Relaxed structures: Pm-3m ScAl3(111) on P63/mmc Cr2AlC(0001)

1 cell of ScAl3(111) on 4 of Cr2AlC(0001), with [1-10] along [11-20]; the film is strained by −2.1% and −2.1% in the plane and +1.0% along its normal. The learned potential PET-MAD placed the film on the substrate, for up to three pairs of terminations. DFT then relaxed up to 6 Å on each side of the interface, with the rest of the substrate held and the rest of the film rigid, and the same atoms of each slab alone.

The strained slab of Pm-3m ScAl3(111) alone (15 Al and 5 Sc atoms), relaxed in r2SCAN+rVV10:
20
Lattice="5.6485 0 0 -2.8242 4.8917 0 0 0 23.04" pbc="T T F"
Al 0.011 1.614 6.623
Al 2.811 1.601 6.639
Al -1.403 4.086 6.638
Sc 1.412 4.066 6.824
Al 1.418 2.415 9.115
Al -2.804 4.886 9.115
Al -0.016 4.89 9.119
Sc 4.243 2.431 9.173
Sc 1.408 0.806 11.52
Al 4.234 0.81 11.522
Al -0.007 3.251 11.524
Al 2.819 3.252 11.518
Al 0.003 1.619 13.916
Al 2.811 1.619 13.915
Al -1.418 4.078 13.917
Sc 1.406 4.069 13.851
Sc 4.228 2.441 16.24
Al 0.006 0.002 16.346
Al 2.804 0.002 16.345
Al 1.405 2.421 16.345
